Relaxed structures from a DFT study of Sc on Rh's site at the 1/2⟨110⟩ 60° dislocation in Rh (Fm-3m)

They can include metastable forms and reference structures, such as a clean host or a free molecule. Learned potentials proposed many of the starting structures, and made any amorphous part.

The defect in the dipole's cell (Rh629Sc), relaxed in PBEsol with the first 420 atoms held:
630
Lattice="40.6923 0 -0.6684 1.2043 26.2167 0.6924 0 0 8.0214" pbc="T T T"
Rh 19.523 1.009 -0.283
Rh 39.639 9.877 -0.299
Rh 29.058 0.848 -0.168
Rh 24.29 0.858 -0.246
Rh 25.884 3.016 -0.175
Rh 21.156 3.115 -0.21
Rh 22.783 5.244 -0.15
Rh 38.204 7.618 -0.202
Rh 35.098 9.699 -0.171
Rh 36.579 11.949 -0.233
Rh 33.828 0.95 -0.06
Rh 30.61 3.037 -0.112
Rh 35.337 3.162 -0.056
Rh 27.461 5.187 -0.125
Rh 32.133 5.243 -0.098
Rh 36.815 5.379 -0.078
Rh 33.62 7.463 -0.122
Rh 38.6 1.124 0.007
Rh 40.088 3.338 0.003
Rh 2.021 7.829 0.24
Rh 33.509 24.956 0.602
Rh 0.868 5.543 0.703
Rh 35.343 20.712 0.672
Rh 36.815 22.917 0.705
Rh 38.303 25.131 0.701
Rh 2.701 1.299 0.774
Rh 40.088 20.876 0.786
Rh 41.566 23.092 0.764
Rh 7.524 1.367 0.937
Rh 4.237 3.482 0.891
Rh 40.325 14.306 0.942
Rh 38.699 18.637 0.91
Rh 17.13 1.117 1.041
Rh 12.33 1.321 1.006
Rh 9.119 3.534 1.036
Rh 40.47 7.722 1.049
Rh 38.845 12.043 1.031
Rh 37.264 16.377 1.008
Rh 26.672 0.838 1.121
Rh 21.91 0.917 1.071
Rh 23.523 3.05 1.142
Rh 18.78 3.206 1.115
Rh 13.991 3.427 1.091
Rh 5.761 5.64 1.101
Rh 37.373 9.78 1.11
Rh 35.793 14.118 1.095
Rh 31.446 0.884 1.229
Rh 28.246 3.013 1.191
Rh 25.124 5.201 1.198
Rh 29.797 5.202 1.227
Rh 20.435 5.313 1.179
Rh 34.471 5.305 1.249
Rh 15.682 5.508 1.171
Rh 10.679 5.668 1.161
Rh 31.317 7.41 1.23
Rh 35.918 7.533 1.186
Rh 13.092 7.872 1.235
Rh 32.817 9.634 1.207
Rh 34.31 11.87 1.167
Rh 36.211 1.033 1.312
Rh 32.972 3.09 1.255
Rh 37.709 3.246 1.306
Rh 39.172 5.462 1.281
Rh 8.712 7.89 1.279
Rh 14.644 9.988 1.295
Rh 10.167 10.113 1.344
Rh 4.257 7.856 1.431
Rh 5.706 10.07 1.444
Rh 7.198 12.293 1.428
Rh 11.697 12.292 1.371
Rh 13.247 14.443 1.402
Rh 8.709 14.504 1.432
Rh 2.382 25.305 1.436
Rh 2.685 12.212 1.54
Rh 4.172 14.444 1.496
Rh 1.112 16.556 1.548
Rh 5.676 16.668 1.478
Rh 10.244 16.691 1.451
Rh 2.59 18.792 1.498
Rh 7.199 18.879 1.478
Rh 11.812 18.861 1.483
Rh 4.077 21.012 1.474
Rh 13.427 21.012 1.526
Rh 8.749 21.069 1.501
Rh 5.6 23.218 1.488
Rh 7.151 25.407 1.544
Rh 1.209 9.975 1.613
Rh 15.054 23.141 1.586
Rh 10.326 23.24 1.551
Rh 11.919 25.398 1.622
Rh 16.687 25.248 1.658
Rh 31.1 24.913 1.846
Rh 34.413 22.821 1.972
Rh 35.906 25.035 1.999
Rh 0.304 1.219 2.051
Rh 1.797 3.434 2.077
Rh 37.731 20.793 2.1
Rh 39.194 23.009 2.075
Rh 40.692 25.222 2.07
Rh 5.11 1.342 2.204
Rh 40.986 18.722 2.196
Rh 9.931 1.367 2.315
Rh 6.673 3.512 2.323
Rh 3.327 5.594 2.303
Rh 41.111 12.137 2.288
Rh 39.531 16.474 2.272
Rh 36.434 18.532 2.334
Rh 24.29 0.858 2.428
Rh 19.523 1.009 2.391
Rh 14.732 1.227 2.363
Rh 16.392 3.313 2.441
Rh 11.568 3.517 2.406
Rh 39.639 9.877 2.374
Rh 36.579 11.949 2.441
Rh 38.059 14.212 2.351
Rh 35.003 16.28 2.438
Rh 29.058 0.848 2.506
Rh 25.884 3.016 2.499
Rh 21.156 3.115 2.464
Rh 22.783 5.244 2.524
Rh 27.461 5.187 2.549
Rh 18.073 5.403 2.511
Rh 13.223 5.612 2.504
Rh 8.193 5.663 2.482
Rh 38.204 7.618 2.472
Rh 35.098 9.699 2.502
Rh 33.828 0.95 2.613
Rh 30.61 3.037 2.562
Rh 35.337 3.162 2.617
Rh 32.133 5.243 2.576
Rh 36.815 5.379 2.596
Rh 33.62 7.463 2.552
Rh 15.296 7.746 2.563
Rh 10.905 7.923 2.589
Rh 38.6 1.124 2.681
Rh 40.088 3.338 2.677
Rh 6.492 7.859 2.666
Rh 7.936 10.096 2.723
Rh 12.404 10.082 2.652
Rh 9.446 12.31 2.731
Rh 4.946 12.263 2.812
Rh 6.442 14.485 2.795
Rh 10.978 14.492 2.751
Rh 3.393 16.621 2.843
Rh 7.96 16.694 2.798
Rh 12.528 16.655 2.783
Rh 4.893 18.845 2.82
Rh 9.506 18.885 2.816
Rh 1.739 20.95 2.801
Rh 6.413 21.054 2.822
Rh 3.238 23.165 2.794
Rh 4.764 25.371 2.82
Rh 2.021 7.829 2.913
Rh 3.464 10.04 2.855
Rh 1.901 14.385 2.884
Rh 11.086 21.055 2.852
Rh 7.963 23.243 2.859
Rh 12.687 23.206 2.908
Rh 9.538 25.418 2.928
Rh 14.3 25.339 2.979
Rh 35.343 20.712 3.346
Rh 33.509 24.956 3.276
Rh 2.701 1.299 3.447
Rh 0.868 5.543 3.376
Rh 36.815 22.917 3.379
Rh 41.566 23.092 3.438
Rh 38.303 25.131 3.375
Rh 40.088 20.876 3.459
Rh 7.524 1.367 3.611
Rh 4.237 3.482 3.565
Rh 40.325 14.306 3.616
Rh 38.699 18.637 3.584
Rh 21.91 0.917 3.744
Rh 17.13 1.117 3.714
Rh 12.33 1.321 3.679
Rh 9.119 3.534 3.71
Rh 40.47 7.722 3.722
Rh 38.845 12.043 3.705
Rh 37.264 16.377 3.682
Rh 26.672 0.838 3.795
Rh 23.523 3.05 3.816
Rh 18.78 3.206 3.788
Rh 13.991 3.427 3.765
Rh 15.682 5.508 3.845
Rh 5.761 5.64 3.775
Rh 10.679 5.668 3.835
Rh 37.373 9.78 3.784
Rh 34.31 11.87 3.84
Rh 35.793 14.118 3.769
Rh 31.446 0.884 3.903
Rh 28.247 3.013 3.864
Rh 32.972 3.09 3.929
Rh 25.124 5.201 3.871
Rh 29.797 5.202 3.901
Rh 20.435 5.313 3.852
Rh 34.471 5.305 3.923
Rh 31.317 7.41 3.904
Rh 35.918 7.533 3.86
Rh 13.092 7.872 3.909
Rh 32.817 9.634 3.881
Rh 36.211 1.033 3.985
Rh 37.709 3.246 3.98
Rh 39.172 5.462 3.955
Rh 8.712 7.89 3.953
Rh 14.644 9.988 3.969
Rh 10.167 10.113 4.018
Rh 11.697 12.292 4.044
Rh 4.257 7.856 4.105
Rh 5.706 10.07 4.117
Rh 7.198 12.293 4.102
Rh 13.247 14.443 4.076
Rh 8.709 14.504 4.106
Rh 10.244 16.691 4.125
Rh 4.077 21.012 4.148
Rh 2.382 25.305 4.11
Rh 2.685 12.212 4.213
Rh 4.172 14.444 4.17
Rh 1.112 16.556 4.222
Rh 5.676 16.668 4.152
Rh 2.59 18.792 4.172
Rh 7.199 18.879 4.152
Rh 11.812 18.861 4.156
Rh 13.427 21.012 4.2
Rh 8.749 21.069 4.175
Rh 5.6 23.218 4.161
Rh 10.326 23.24 4.225
Rh 7.151 25.407 4.217
Rh 1.209 9.975 4.286
Rh 15.054 23.141 4.26
Rh 16.687 25.248 4.332
Rh 11.919 25.398 4.295
Rh 31.1 24.913 4.519
Rh 34.413 22.821 4.646
Rh 0.304 1.219 4.725
Rh 39.194 23.009 4.749
Rh 35.906 25.035 4.672
Rh 40.692 25.222 4.744
Rh 1.797 3.434 4.751
Rh 37.731 20.793 4.774
Rh 5.11 1.342 4.877
Rh 39.531 16.474 4.946
Rh 40.986 18.722 4.87
Rh 14.732 1.227 5.036
Rh 9.931 1.367 4.989
Rh 6.672 3.512 4.996
Rh 3.327 5.594 4.977
Rh 39.639 9.877 5.048
Rh 41.111 12.137 4.962
Rh 38.059 14.212 5.025
Rh 36.434 18.532 5.008
Rh 24.29 0.858 5.102
Rh 19.523 1.009 5.065
Rh 21.156 3.115 5.138
Rh 16.392 3.313 5.115
Rh 11.568 3.517 5.079
Rh 38.204 7.618 5.146
Rh 36.579 11.949 5.114
Rh 35.003 16.28 5.112
Rh 29.058 0.848 5.18
Rh 25.884 3.016 5.173
Rh 30.61 3.037 5.236
Rh 22.783 5.244 5.198
Rh 27.461 5.187 5.223
Rh 32.133 5.243 5.25
Rh 18.073 5.403 5.184
Rh 13.223 5.612 5.177
Rh 8.193 5.663 5.156
Rh 33.62 7.463 5.226
Rh 15.296 7.746 5.237
Rh 35.098 9.699 5.176
Rh 33.828 0.95 5.287
Rh 35.337 3.162 5.291
Rh 40.088 3.338 5.35
Rh 36.815 5.379 5.27
Rh 6.492 7.859 5.34
Rh 10.905 7.923 5.263
Rh 12.404 10.082 5.325
Rh 38.6 1.124 5.354
Rh 7.936 10.096 5.397
Rh 9.446 12.31 5.404
Rh 10.978 14.492 5.425
Rh 3.464 10.04 5.529
Rh 4.946 12.263 5.486
Rh 6.442 14.485 5.469
Rh 3.393 16.621 5.517
Rh 7.96 16.694 5.472
Rh 12.528 16.655 5.456
Rh 4.893 18.845 5.494
Rh 9.506 18.885 5.49
Rh 1.739 20.95 5.475
Rh 6.413 21.054 5.496
Rh 11.086 21.055 5.526
Rh 3.238 23.165 5.468
Rh 7.963 23.243 5.533
Rh 4.764 25.371 5.494
Rh 2.021 7.829 5.587
Rh 1.901 14.385 5.557
Rh 12.687 23.206 5.582
Rh 9.538 25.418 5.602
Rh 14.3 25.339 5.653
Rh 33.509 24.956 5.95
Rh 0.868 5.543 6.05
Rh 35.343 20.712 6.02
Rh 38.303 25.131 6.049
Rh 2.701 1.299 6.121
Rh 40.088 20.876 6.133
Rh 36.815 22.917 6.052
Rh 41.566 23.092 6.112
Rh 4.237 3.482 6.239
Rh 7.524 1.367 6.284
Rh 40.325 14.306 6.29
Rh 38.699 18.637 6.258
Rh 21.91 0.917 6.418
Rh 17.13 1.117 6.388
Rh 12.33 1.321 6.353
Rh 13.991 3.427 6.438
Rh 9.119 3.534 6.383
Rh 5.761 5.64 6.449
Rh 40.47 7.722 6.396
Rh 38.845 12.043 6.378
Rh 35.793 14.118 6.442
Rh 37.264 16.377 6.356
Rh 26.672 0.838 6.469
Rh 23.523 3.05 6.489
Rh 28.247 3.013 6.538
Rh 18.78 3.206 6.462
Rh 25.124 5.201 6.545
Rh 20.435 5.313 6.526
Rh 15.682 5.508 6.518
Rh 10.679 5.668 6.509
Rh 35.918 7.533 6.533
Rh 37.373 9.78 6.457
Rh 34.31 11.87 6.514
Rh 31.446 0.884 6.576
Rh 32.972 3.09 6.603
Rh 29.797 5.202 6.575
Rh 34.471 5.305 6.596
Rh 39.172 5.462 6.629
Rh 31.317 7.41 6.577
Rh 8.712 7.89 6.627
Rh 13.092 7.872 6.583
Rh 32.817 9.634 6.554
Rh 14.644 9.988 6.643
Rh 36.211 1.033 6.659
Rh 37.709 3.246 6.654
Rh 10.167 10.113 6.691
Rh 11.697 12.292 6.718
Rh 4.257 7.856 6.778
Rh 5.706 10.071 6.791
Rh 7.198 12.293 6.775
Rh 4.172 14.444 6.843
Rh 13.247 14.443 6.75
Rh 8.709 14.504 6.78
Rh 5.676 16.668 6.826
Rh 10.244 16.691 6.799
Rh 2.59 18.792 6.846
Rh 7.199 18.879 6.826
Rh 11.812 18.861 6.83
Rh 4.077 21.012 6.821
Rh 8.749 21.069 6.848
Rh 5.6 23.218 6.835
Rh 2.382 25.305 6.784
Rh 2.685 12.212 6.887
Rh 1.112 16.556 6.895
Rh 13.427 21.012 6.874
Rh 15.054 23.141 6.934
Rh 10.326 23.24 6.898
Rh 7.151 25.407 6.891
Rh 1.209 9.975 6.96
Rh 16.687 25.248 7.006
Rh 11.919 25.398 6.969
Rh 31.1 24.913 7.193
Rh 34.413 22.821 7.319
Rh 35.906 25.035 7.346
Rh 0.304 1.219 7.398
Rh 1.797 3.434 7.424
Rh 37.731 20.793 7.447
Rh 39.194 23.009 7.422
Rh 40.692 25.222 7.417
Rh 40.986 18.722 7.544
Rh 5.11 1.342 7.551
Rh 41.111 12.137 7.635
Rh 39.531 16.474 7.62
Rh 14.732 1.227 7.71
Rh 9.931 1.367 7.662
Rh 6.672 3.512 7.67
Rh 3.327 5.594 7.651
Rh 38.059 14.212 7.698
Rh 36.434 18.532 7.681
Rh 16.392 3.313 7.788
Rh 11.568 3.517 7.753
Rh 8.193 5.663 7.829
Rh 35.003 16.28 7.785
Rh 18.073 5.403 7.858
Rh 13.223 5.612 7.851
Rh 15.296 7.746 7.911
Rh 10.905 7.924 7.936
Rh 6.492 7.859 8.014
Rh 12.404 10.082 7.999
Rh 7.936 10.096 8.07
Rh 9.446 12.31 8.078
Rh 6.442 14.485 8.143
Rh 10.978 14.492 8.1
Rh 7.96 16.694 8.146
Rh 12.528 16.655 8.131
Rh 1.739 20.95 8.149
Rh 3.238 23.165 8.142
Rh 3.464 10.04 8.202
Rh 4.946 12.263 8.16
Rh 1.901 14.385 8.232
Rh 3.393 16.621 8.191
Rh 4.893 18.845 8.168
Rh 9.506 18.885 8.164
Rh 6.413 21.054 8.171
Rh 11.086 21.055 8.2
Rh 7.963 23.243 8.207
Rh 4.764 25.371 8.168
Rh 12.687 23.206 8.256
Rh 14.3 25.339 8.327
Rh 9.538 25.418 8.276
Rh 33.527 14.042 -0.163
Rh 24.398 7.394 -0.107
Rh 29.012 7.376 -0.103
Rh 19.805 7.522 -0.113
Rh 25.968 9.559 -0.079
Rh 30.535 9.586 -0.103
Rh 21.406 9.66 -0.065
Rh 27.501 11.752 -0.057
Rh 32.04 11.81 -0.121
Rh 29.014 13.963 -0.051
Rh 22.965 11.809 -0.026
Rh 24.518 13.947 0.01
Rh 26.063 16.144 0.039
Rh 21.552 16.275 0.091
Rh 27.514 18.361 0.102
Rh 23.109 18.419 0.155
Rh 25.522 20.598 0.222
Rh 30.448 20.616 0.273
Rh 27.092 22.722 0.339
Rh 22.215 22.838 0.284
Rh 23.88 24.939 0.37
Rh 28.687 24.89 0.438
Rh 31.971 22.773 0.482
Rh 34.192 18.426 1.138
Rh 22.096 7.445 1.226
Rh 26.705 7.37 1.235
Rh 17.535 7.624 1.224
Rh 28.253 9.559 1.25
Rh 31.269 13.99 1.236
Rh 32.748 16.215 1.198
Rh 23.682 9.594 1.266
Rh 19.139 9.757 1.275
Rh 25.24 11.74 1.305
Rh 29.771 11.768 1.252
Rh 20.702 11.897 1.318
Rh 16.196 12.116 1.341
Rh 26.765 13.944 1.324
Rh 28.298 16.158 1.335
Rh 22.266 14.044 1.352
Rh 17.762 14.25 1.382
Rh 23.809 16.179 1.396
Rh 19.303 16.391 1.443
Rh 14.805 16.589 1.444
Rh 25.306 18.321 1.446
Rh 29.727 18.402 1.388
Rh 20.906 18.507 1.494
Rh 16.401 18.733 1.489
Rh 18.138 20.854 1.538
Rh 28.011 20.591 1.568
Rh 22.991 20.676 1.56
Rh 24.648 22.749 1.645
Rh 19.816 22.944 1.609
Rh 32.882 20.661 1.742
Rh 29.534 22.742 1.725
Rh 26.281 24.891 1.735
Rh 21.477 25.032 1.688
Rh 33.527 14.041 2.511
Rh 24.398 7.391 2.567
Rh 29.012 7.376 2.571
Rh 19.806 7.524 2.56
Rh 25.967 9.563 2.597
Rh 30.535 9.586 2.571
Rh 21.406 9.666 2.607
Rh 16.886 9.868 2.619
Rh 27.509 11.749 2.616
Rh 22.966 11.815 2.647
Rh 32.04 11.81 2.554
Rh 29.019 13.953 2.621
Rh 30.507 16.183 2.607
Rh 31.959 18.4 2.621
Rh 18.447 12.002 2.666
Rh 13.948 12.222 2.691
Rh 24.515 13.966 2.679
Rh 20.014 14.141 2.709
Rh 15.508 14.359 2.73
Rh 26.047 16.142 2.708
Rh 21.568 16.272 2.755
Rh 17.072 16.498 2.776
Rh 23.119 18.396 2.814
Rh 27.501 18.361 2.772
Rh 18.668 18.638 2.828
Rh 14.113 18.809 2.824
Rh 25.517 20.584 2.888
Rh 30.448 20.617 2.946
Rh 20.532 20.751 2.88
Rh 15.775 20.944 2.871
Rh 17.429 23.051 2.935
Rh 27.088 22.721 3.013
Rh 22.223 22.835 2.958
Rh 23.88 24.94 3.044
Rh 19.079 25.139 3.009
Rh 28.685 24.889 3.112
Rh 31.972 22.773 3.156
Rh 34.192 18.426 3.812
Rh 22.096 7.445 3.9
Rh 26.704 7.371 3.906
Rh 17.535 7.624 3.897
Rh 23.682 9.595 3.94
Rh 28.253 9.559 3.925
Rh 19.139 9.757 3.948
Rh 29.771 11.768 3.93
Rh 31.269 13.99 3.912
Rh 32.748 16.214 3.868
Rh 25.241 11.741 3.96
Rh 20.701 11.897 3.994
Rh 16.196 12.115 4.014
Rh 26.767 13.943 3.988
Rh 22.266 14.045 4.04
Rh 28.299 16.157 3.986
Rh 17.761 14.249 4.057
Rh 23.809 16.178 4.074
Rh 19.303 16.388 4.096
Rh 14.804 16.589 4.115
Rh 29.725 18.401 4.059
Rh 25.303 18.326 4.151
Rh 20.909 18.505 4.153
Rh 16.401 18.733 4.165
Rh 28.011 20.592 4.242
Rh 22.983 20.676 4.214
Rh 18.138 20.854 4.214
Rh 24.644 22.751 4.317
Rh 19.817 22.944 4.284
Rh 32.882 20.662 4.416
Rh 29.535 22.743 4.399
Rh 26.28 24.89 4.409
Rh 21.477 25.032 4.36
Rh 24.398 7.393 5.241
Rh 29.012 7.376 5.245
Rh 19.805 7.522 5.234
Rh 30.535 9.586 5.245
Rh 32.04 11.81 5.228
Rh 33.527 14.042 5.185
Rh 25.968 9.559 5.273
Rh 21.406 9.661 5.279
Rh 16.885 9.867 5.293
Rh 22.965 11.81 5.319
Rh 27.501 11.752 5.292
Rh 18.442 12.001 5.339
Rh 24.52 13.942 5.339
Rh 29.013 13.963 5.296
Rh 30.513 16.185 5.282
Rh 31.957 18.401 5.294
Rh 13.948 12.222 5.365
Rh 20.01 14.137 5.383
Rh 15.509 14.358 5.404
Rh 26.063 16.141 5.37
Rh 21.552 16.272 5.424
Rh 27.511 18.36 5.442
Rh 17.065 16.499 5.451
Rh 23.114 18.42 5.487
Rh 18.674 18.631 5.5
Rh 14.113 18.808 5.498
Rh 15.774 20.944 5.545
Rh 25.521 20.603 5.554
Rh 30.448 20.615 5.62
Rh 20.532 20.746 5.553
Rh 22.214 22.838 5.636
Rh 17.43 23.051 5.609
Rh 27.093 22.724 5.687
Rh 23.879 24.939 5.718
Rh 19.079 25.14 5.683
Rh 31.971 22.773 5.83
Rh 28.686 24.89 5.786
Rh 32.749 16.215 6.544
Rh 34.192 18.426 6.486
Rh 22.096 7.446 6.574
Rh 26.705 7.369 6.581
Rh 17.536 7.625 6.571
Rh 23.683 9.601 6.614
Rh 28.252 9.561 6.598
Rh 19.14 9.758 6.622
Rh 25.234 11.76 6.645
Rh 29.77 11.77 6.602
Rh 31.267 13.99 6.585
Rh 20.69 11.872 6.665
Rh 16.196 12.116 6.688
Rh 22.251 14.009 6.704
Rh 26.758 13.954 6.668
Rh 17.763 14.253 6.73
Sc 23.811 16.186 6.746
Rh 28.283 16.161 6.675
Rh 29.724 18.397 6.733
Rh 19.32 16.385 6.779
Rh 14.803 16.589 6.79
Rh 25.329 18.364 6.812
Rh 20.918 18.498 6.833
Rh 16.403 18.732 6.837
Rh 28.013 20.592 6.914
Rh 23 20.658 6.895
Rh 18.138 20.853 6.887
Rh 24.643 22.747 6.992
Rh 19.818 22.942 6.957
Rh 21.477 25.032 7.035
Rh 32.882 20.662 7.089
Rh 29.536 22.743 7.073
Rh 26.281 24.89 7.082
Rh 16.886 9.867 7.966
Rh 18.443 12.002 8.015
Rh 13.948 12.222 8.038
Rh 30.514 16.185 7.951
Rh 31.958 18.402 7.969
Rh 20.01 14.137 8.056
Rh 15.509 14.358 8.077
Rh 17.065 16.498 8.121
Rh 18.673 18.631 8.174
Rh 14.113 18.808 8.171
Rh 20.533 20.746 8.227
Rh 15.775 20.944 8.219
Rh 17.43 23.051 8.283
Rh 19.08 25.14 8.357
